Relaxed structures from a DFT study of the Σ19 (116)[1-10] symmetric tilt grain boundary in bcc W

They can include metastable forms and reference structures, such as a clean host or a free molecule. Learned potentials proposed many of the starting structures, and made any amorphous part.

One form of the boundary (W50), relaxed in r2SCAN:
{"group": "Pmn2_1", "cell": {"a": 4.482, "b": 6.907, "c": 26.375}, "sites": [["W", "2a", 0, 0.0006, 0.6573], ["W", "2a", 0, 0.021, 0.7839], ["W", "2a", 0, 0.0421, 0.3453], ["W", "2a", 0, 0.0572, 0.0988], ["W", "2a", 0, 0.1517, 0.4624], ["W", "2a", 0, 0.1643, 0.9815], ["W", "2a", 0, 0.256, 0.58], ["W", "2a", 0, 0.2691, 0.8637], ["W", "2a", 0, 0.3143, 0.2757], ["W", "2a", 0, 0.3264, 0.171], ["W", "2a", 0, 0.351, 0.7025], ["W", "2a", 0, 0.4179, 0.3861], ["W", "2a", 0, 0.4293, 0.0587], ["W", "2a", 0, 0.5195, 0.5013], ["W", "2a", 0, 0.5325, 0.943], ["W", "2a", 0, 0.6213, 0.6157], ["W", "2a", 0, 0.6321, 0.8287], ["W", "2a", 0, 0.6834, 0.3042], ["W", "2a", 0, 0.6925, 0.1404], ["W", "2a", 0, 0.7265, 0.7239], ["W", "2a", 0, 0.7833, 0.4233], ["W", "2a", 0, 0.7962, 0.0212], ["W", "2a", 0, 0.8884, 0.5402], ["W", "2a", 0, 0.9018, 0.9036], ["W", "2a", 0, 0.9556, 0.2233]]}

One form of the boundary (W50), relaxed in r2SCAN:
{"group": "Pmn2_1", "cell": {"a": 4.482, "b": 6.907, "c": 26.375}, "sites": [["W", "2a", 0, 0.0005, 0.7676], ["W", "2a", 0, 0.021, 0.6411], ["W", "2a", 0, 0.042, 0.0796], ["W", "2a", 0, 0.0573, 0.3261], ["W", "2a", 0, 0.1516, 0.9625], ["W", "2a", 0, 0.1644, 0.4434], ["W", "2a", 0, 0.2559, 0.8449], ["W", "2a", 0, 0.2692, 0.5613], ["W", "2a", 0, 0.3143, 0.1492], ["W", "2a", 0, 0.3265, 0.2539], ["W", "2a", 0, 0.3509, 0.7224], ["W", "2a", 0, 0.4178, 0.0388], ["W", "2a", 0, 0.4294, 0.3662], ["W", "2a", 0, 0.5194, 0.9236], ["W", "2a", 0, 0.5326, 0.4819], ["W", "2a", 0, 0.6212, 0.8092], ["W", "2a", 0, 0.6322, 0.5963], ["W", "2a", 0, 0.6833, 0.1208], ["W", "2a", 0, 0.6927, 0.2845], ["W", "2a", 0, 0.7264, 0.701], ["W", "2a", 0, 0.7832, 0.0016], ["W", "2a", 0, 0.7963, 0.4037], ["W", "2a", 0, 0.8883, 0.8847], ["W", "2a", 0, 0.9019, 0.5213], ["W", "2a", 0, 0.9557, 0.2017]]}

One form of the boundary (W100), relaxed in r2SCAN:
100
Lattice="4.4816 6.9066 0 -4.4816 6.9066 0 0 0 26.2911" pbc="T T T"
W 0 4.724 -0.003
W 0 11.635 0.016
W -2.237 6.907 0.52
W 2.237 6.907 0.52
W 0 2.178 1.025
W 0 9.09 1.043
W -2.241 4.367 1.547
W 2.241 4.367 1.547
W 0 6.559 2.071
W 0 13.441 2.072
W -2.236 8.721 2.551
W 2.236 8.721 2.551
W 0 4.018 3.027
W 0 10.916 3.108
W -2.248 6.183 3.635
W 2.248 6.183 3.635
W 0 1.401 4.06
W 0 8.416 4.147
W -2.243 3.676 4.586
W 2.243 3.676 4.586
W 0 5.875 5.148
W 0 12.502 5.438
W -2.268 8.003 5.578
W 2.268 8.003 5.578
W 0 3.307 5.883
W 0 0.806 7.093
W -2.088 5.631 7.093
W 2.088 5.631 7.093
W 0 7.799 7.093
W -1.298 10.194 7.093
W 1.298 10.194 7.093
W 0 3.307 8.303
W -2.268 8.003 8.608
W 2.268 8.003 8.608
W 0 12.502 8.748
W 0 5.875 9.038
W -2.243 3.676 9.6
W 2.243 3.676 9.6
W 0 8.416 10.039
W 0 1.401 10.126
W -2.248 6.183 10.551
W 2.248 6.183 10.551
W 0 10.916 11.078
W 0 4.018 11.159
W -2.236 8.721 11.635
W 2.236 8.721 11.635
W 0 6.559 12.115
W 0 13.441 12.113
W -2.241 4.367 12.638
W 2.241 4.367 12.638
W 0 9.09 13.143
W 0 2.178 13.161
W -2.237 6.907 13.666
W 2.237 6.907 13.666
W 0 4.724 14.188
W 0 11.635 14.17
W -2.241 9.446 14.693
W 2.241 9.446 14.693
W 0 0.372 15.218
W 0 7.255 15.216
W -2.236 5.092 15.696
W 2.236 5.092 15.696
W 0 9.795 16.172
W 0 2.897 16.254
W -2.248 7.63 16.78
W 2.248 7.63 16.78
W 0 12.412 17.205
W 0 5.397 17.293
W -2.243 10.137 17.732
W 2.243 10.137 17.732
W 0 7.938 18.294
W 0 1.312 18.583
W -2.268 5.81 18.724
W 2.268 5.81 18.724
W 0 10.507 19.029
W -1.298 3.619 20.238
W 1.298 3.619 20.238
W 0 6.014 20.238
W -2.088 8.183 20.238
W 2.088 8.183 20.238
W 0 13.007 20.238
W 0 10.507 21.448
W -2.268 5.81 21.753
W 2.268 5.81 21.753
W 0 1.312 21.894
W 0 7.938 22.183
W -2.243 10.137 22.745
W 2.243 10.137 22.745
W 0 5.397 23.184
W 0 12.412 23.272
W -2.248 7.63 23.697
W 2.248 7.63 23.697
W 0 2.897 24.223
W 0 9.795 24.305
W -2.236 5.092 24.781
W 2.236 5.092 24.781
W 0 0.372 25.259
W 0 7.255 25.261
W -2.241 9.446 25.784
W 2.241 9.446 25.784

One form of the boundary (W50), relaxed in r2SCAN:
{"group": "P2_1", "cell": {"a": 4.482, "b": 26.041, "c": 6.907, "beta": 90.0}, "sites": [["W", "2a", 0.0416, 0.7118, 0.6319], ["W", "2a", 0.0485, 0.2767, 0.6844], ["W", "2a", 0.0639, 0.3244, 0.3177], ["W", "2a", 0.0849, 0.6367, 0.3741], ["W", "2a", 0.0896, 0.4011, 0.5855], ["W", "2a", 0.0911, 0.5974, 0.7448], ["W", "2a", 0.0922, 0.5191, 0.4802], ["W", "2a", 0.0937, 0.4407, 0.2159], ["W", "2a", 0.0956, 0.4794, 0.8486], ["W", "2a", 0.0977, 0.559, 0.1118], ["W", "2a", 0.1138, 0.36, 0.9511], ["W", "2a", 0.1422, 0.6776, 0.0184], ["W", "2a", 0.2781, 0.2368, 0.0428], ["W", "2a", 0.3319, 0.8016, 0.0068], ["W", "2a", 0.394, 0.1188, 0.9399], ["W", "2a", 0.3998, 0.9204, 0.099], ["W", "2a", 0.4052, 0.9997, 0.8362], ["W", "2a", 0.4055, 0.0389, 0.2034], ["W", "2a", 0.408, 0.9604, 0.468], ["W", "2a", 0.4094, 0.0784, 0.5727], ["W", "2a", 0.4125, 0.8819, 0.7318], ["W", "2a", 0.4174, 0.8432, 0.3603], ["W", "2a", 0.4229, 0.1557, 0.3079], ["W", "2a", 0.4369, 0.1996, 0.6742], ["W", "2a", 0.4822, 0.7696, 0.6137]]}

One form of the boundary (W98), relaxed in r2SCAN:
98
Lattice="8.9633 0 0 0 6.9066 0 0 0 25.7382" pbc="T T T"
W 2.241 4.695 0.105
W 6.722 4.699 0.077
W 0.001 6.882 0.59
W 4.481 6.882 0.59
W 2.241 2.158 1.111
W 6.722 2.154 1.078
W 0.001 4.336 1.623
W 4.48 4.336 1.623
W 6.722 6.521 2.126
W 2.241 6.516 2.166
W 0.006 1.793 2.606
W 4.476 1.793 2.606
W 6.722 3.985 3.141
W 2.241 3.975 3.202
W 4.484 6.145 3.686
W 8.96 6.145 3.686
W 6.722 1.462 4.122
W 2.241 1.463 4.177
W 4.585 3.653 4.686
W 8.86 3.653 4.686
W 6.722 5.701 5.313
W 2.241 5.665 5.371
W 4.501 1.092 5.555
W 8.943 1.092 5.555
W 2.241 0.824 7.023
W 6.722 0.845 6.972
W 0.996 3.28 7.008
W 3.485 3.28 7.008
W 4.543 5.648 7.026
W 8.902 5.648 7.026
W 6.722 3.417 7.651
W 4.518 1.124 8.46
W 8.926 1.124 8.46
W 2.241 5.687 8.705
W 6.722 5.827 8.804
W 4.569 3.694 9.367
W 8.876 3.694 9.367
W 2.241 1.519 9.864
W 6.722 1.506 9.927
W 0.003 6.2 10.364
W 4.478 6.2 10.364
W 2.241 4.023 10.867
W 6.722 4.039 10.907
W 0.002 1.843 11.438
W 4.48 1.843 11.438
W 2.241 6.577 11.89
W 6.722 6.572 11.934
W 0.005 4.388 12.427
W 4.477 4.388 12.427
W 2.241 2.208 12.947
W 6.722 2.211 12.974
W 4.483 0.025 13.459
W 8.962 0.025 13.459
W 2.241 4.752 13.947
W 6.722 4.749 13.98
W 4.483 2.57 14.492
W 8.962 2.57 14.492
W 2.241 0.386 14.996
W 6.722 0.391 15.035
W 4.487 5.114 15.475
W 8.957 5.114 15.475
W 2.241 2.922 16.01
W 6.722 2.932 16.071
W 0.003 0.762 16.555
W 4.479 0.762 16.555
W 2.241 5.445 16.991
W 6.722 5.443 17.046
W 0.103 3.253 17.555
W 4.379 3.253 17.555
W 2.241 1.206 18.182
W 6.722 1.241 18.24
W 0.02 5.815 18.424
W 4.462 5.815 18.424
W 2.241 6.061 19.841
W 0.061 1.259 19.895
W 4.421 1.259 19.895
W 5.478 3.627 19.877
W 7.967 3.627 19.877
W 6.722 6.083 19.893
W 2.241 3.489 20.52
W 0.037 5.782 21.329
W 4.445 5.782 21.329
W 6.722 1.22 21.574
W 2.241 1.08 21.673
W 0.087 3.213 22.236
W 4.394 3.213 22.236
W 6.722 5.387 22.733
W 2.241 5.401 22.796
W 4.485 0.707 23.233
W 8.96 0.707 23.233
W 6.722 2.884 23.736
W 2.241 2.868 23.776
W 4.483 5.064 24.307
W 8.962 5.064 24.307
W 2.241 0.334 24.803
W 6.722 0.33 24.759
W 4.486 2.519 25.296
W 8.959 2.519 25.296

The boundary's supercell (W100), relaxed in r2SCAN:
100
Lattice="4.4816 6.9066 0 -4.4816 6.9066 0 0 0 26.3751" pbc="T T T"
W -1.119 3.304 0.034
W -1.119 10.21 0.035
W -3.36 5.484 0.56
W 1.122 5.484 0.56
W -1.119 7.662 1.058
W 3.363 7.662 1.058
W 1.122 2.951 1.547
W 1.122 9.857 1.547
W -1.119 5.126 2.111
W -1.119 12.033 2.111
W -3.36 7.287 2.604
W 1.122 7.287 2.604
W -1.119 2.598 3.051
W -1.119 9.504 3.051
W 1.122 4.768 3.704
W 1.122 11.674 3.704
W -1.119 6.887 4.147
W 3.362 6.887 4.147
W 1.121 2.237 4.505
W 1.121 9.143 4.505
W -1.119 4.468 5.347
W -1.119 11.374 5.346
W -1.12 1.873 5.902
W -3.361 6.589 5.889
W 1.121 6.589 5.889
W -1.12 8.779 5.902
W 1.12 2.194 7.265
W 1.12 9.101 7.266
W -1.121 6.772 7.496
W 3.361 6.772 7.496
W 1.119 4.737 8.029
W 1.119 11.644 8.029
W -1.121 2.556 8.663
W -1.121 9.463 8.663
W -3.362 7.216 9.105
W 1.119 7.216 9.106
W -1.122 5.065 9.594
W -1.122 11.972 9.593
W 1.119 2.902 10.182
W 1.119 9.809 10.182
W -1.122 7.6 10.644
W 3.36 7.6 10.644
W -3.363 5.426 11.167
W 1.119 5.426 11.167
W -1.122 3.243 11.684
W -1.122 10.149 11.684
W -3.363 7.969 12.194
W 1.119 7.969 12.194
W -1.122 5.788 12.699
W 3.36 5.788 12.699
W 1.119 3.603 13.222
W 1.119 10.51 13.222
W -1.122 8.329 13.748
W 3.36 8.329 13.748
W -3.363 6.151 14.246
W 1.119 6.151 14.246
W -1.122 3.956 14.734
W -1.122 10.863 14.734
W 1.119 1.78 15.298
W 1.119 8.687 15.298
W -1.122 6.527 15.792
W 3.36 6.527 15.792
W 1.119 4.309 16.238
W 1.119 11.216 16.238
W -1.122 2.139 16.892
W -1.122 9.045 16.891
W -3.362 6.926 17.334
W 1.119 6.927 17.334
W -1.121 4.67 17.692
W -1.121 11.576 17.693
W 1.119 2.439 18.534
W 1.119 9.345 18.534
W 1.12 5.034 19.09
W -1.121 7.224 19.077
W 3.361 7.224 19.077
W 1.12 11.941 19.09
W -1.12 4.713 20.453
W -1.12 11.619 20.453
W -3.361 7.041 20.684
W 1.121 7.041 20.684
W -1.119 2.17 21.217
W -1.119 9.077 21.217
W 1.121 4.351 21.85
W 1.121 11.257 21.851
W -1.119 6.598 22.293
W 3.362 6.597 22.293
W 1.122 1.841 22.781
W 1.122 8.748 22.781
W -1.119 4.004 23.37
W -1.119 10.911 23.37
W -3.36 6.213 23.831
W 1.122 6.213 23.831
W -1.119 8.388 24.355
W 3.363 8.388 24.355
W 1.122 3.664 24.871
W 1.122 10.571 24.871
W -1.119 5.844 25.381
W 3.363 5.844 25.381
W -3.36 8.026 25.886
W 1.122 8.026 25.887

The boundary's supercell (W102), relaxed in r2SCAN:
102
Lattice="4.4816 6.9066 0 -4.4816 6.9066 0 0 0 26.3751" pbc="T T T"
W -1.122 3.276 0.038
W -1.121 10.173 0.031
W -3.361 5.457 0.534
W 1.12 5.461 0.531
W -1.119 7.618 1.061
W 3.359 7.644 1.06
W 1.121 2.904 1.519
W 1.118 9.812 1.521
W -1.121 5.087 2.085
W -1.121 12.008 2.059
W -3.358 7.257 2.586
W 1.117 7.257 2.581
W -1.121 9.451 3.028
W -1.121 2.605 3.065
W 1.227 4.755 3.566
W 1.01 11.662 3.568
W 3.361 6.881 4.138
W -1.122 6.727 4.202
W 1.158 2.193 4.451
W 1.081 9.097 4.452
W -1.118 11.342 5.386
W -1.119 1.954 5.871
W -2.359 4.376 5.871
W 0.123 4.378 5.876
W -3.438 6.718 5.879
W 1.198 6.718 5.874
W -1.12 8.708 5.894
W 1.154 2.2 7.291
W 1.086 9.109 7.291
W -1.12 6.704 7.514
W 3.361 6.848 7.559
W 1.238 4.76 8.166
W 1.004 11.67 8.164
W -1.12 2.597 8.659
W -1.119 9.469 8.699
W -3.363 7.254 9.146
W 1.124 7.257 9.148
W -1.119 5.083 9.639
W -1.12 12.013 9.678
W 1.122 2.907 10.211
W 1.119 9.814 10.21
W -1.121 7.618 10.662
W 3.362 7.646 10.664
W -3.362 5.456 11.193
W 1.122 5.46 11.197
W -1.12 3.277 11.69
W -1.12 10.171 11.703
W -3.362 7.995 12.203
W 1.122 7.999 12.206
W -1.121 5.814 12.707
W 3.363 5.82 12.714
W 1.121 3.64 13.218
W 1.122 10.538 13.225
W -1.12 8.353 13.719
W 3.361 8.356 13.722
W -3.359 6.169 14.247
W 1.119 6.195 14.249
W -1.118 4.001 14.708
W -1.121 10.909 14.707
W 1.121 1.805 15.246
W 1.121 8.726 15.272
W -1.117 6.556 15.769
W 3.358 6.557 15.774
W 1.121 4.363 16.216
W 1.121 11.208 16.252
W -1.01 2.151 16.755
W -1.227 9.058 16.753
W -3.361 6.933 17.326
W 1.122 7.086 17.39
W -1.081 4.716 17.64
W -1.158 11.62 17.639
W 1.118 2.471 18.573
W 1.12 5.105 19.082
W -1.198 7.095 19.061
W 3.438 7.095 19.066
W -0.123 9.436 19.063
W 2.359 9.437 19.058
W 1.119 11.859 19.059
W -1.086 4.705 20.478
W -1.154 11.613 20.479
W -3.361 6.965 20.747
W 1.12 7.109 20.702
W -1.004 2.143 21.352
W -1.238 9.053 21.354
W 1.12 11.216 21.847
W 1.119 4.344 21.886
W -1.124 6.556 22.335
W 3.363 6.559 22.334
W 1.119 8.731 22.826
W 1.12 1.8 22.865
W -1.119 3.999 23.397
W -1.122 10.907 23.399
W 1.121 6.195 23.849
W -3.362 6.168 23.852
W -1.122 8.353 24.384
W 3.362 8.358 24.381
W 1.12 3.642 24.891
W 1.12 10.537 24.878
W -1.122 5.814 25.393
W 3.362 5.818 25.391
W -3.363 7.994 25.902
W 1.121 7.999 25.895

The cleaved cell (W50), relaxed in r2SCAN:
50
Lattice="4.4816 0 0 0 6.9066 0 0 0 39.3751" pbc="T T F"
W 1.121 2.012 7.138
W 3.362 0.216 7.554
W 1.121 4.585 8.054
W 3.362 2.529 8.48
W 1.121 0.303 8.972
W 3.362 5.064 9.461
W 1.121 2.89 10.03
W 3.362 0.702 10.553
W 1.121 5.42 11.075
W 3.362 3.243 11.554
W 1.121 1.051 12.071
W 3.362 5.781 12.584
W 1.121 3.593 13.092
W 3.362 1.415 13.637
W 1.121 6.138 14.13
W 3.362 3.94 14.609
W 1.121 1.769 15.174
W 3.362 6.508 15.668
W 1.121 4.287 16.117
W 3.362 2.119 16.773
W 1.121 6.905 17.216
W 3.362 4.646 17.573
W 1.121 2.416 18.404
W 3.362 0.296 18.951
W 1.121 5.009 18.971
W 3.362 4.734 20.33
W 1.121 0.143 20.545
W 3.362 2.185 21.078
W 1.121 4.365 21.728
W 3.362 6.617 22.164
W 1.121 1.861 22.644
W 3.362 4.021 23.241
W 1.121 6.233 23.703
W 3.362 1.505 24.222
W 1.121 3.682 24.75
W 3.362 5.869 25.242
W 1.121 1.148 25.744
W 3.362 3.325 26.286
W 1.121 5.51 26.793
W 3.362 0.78 27.309
W 1.121 2.973 27.817
W 3.362 5.15 28.3
W 1.121 0.433 28.823
W 3.362 2.619 29.348
W 1.121 4.794 29.915
W 3.362 0.033 30.403
W 1.121 2.261 30.894
W 3.362 4.32 31.319
W 1.121 6.856 31.822
W 3.362 1.743 32.237
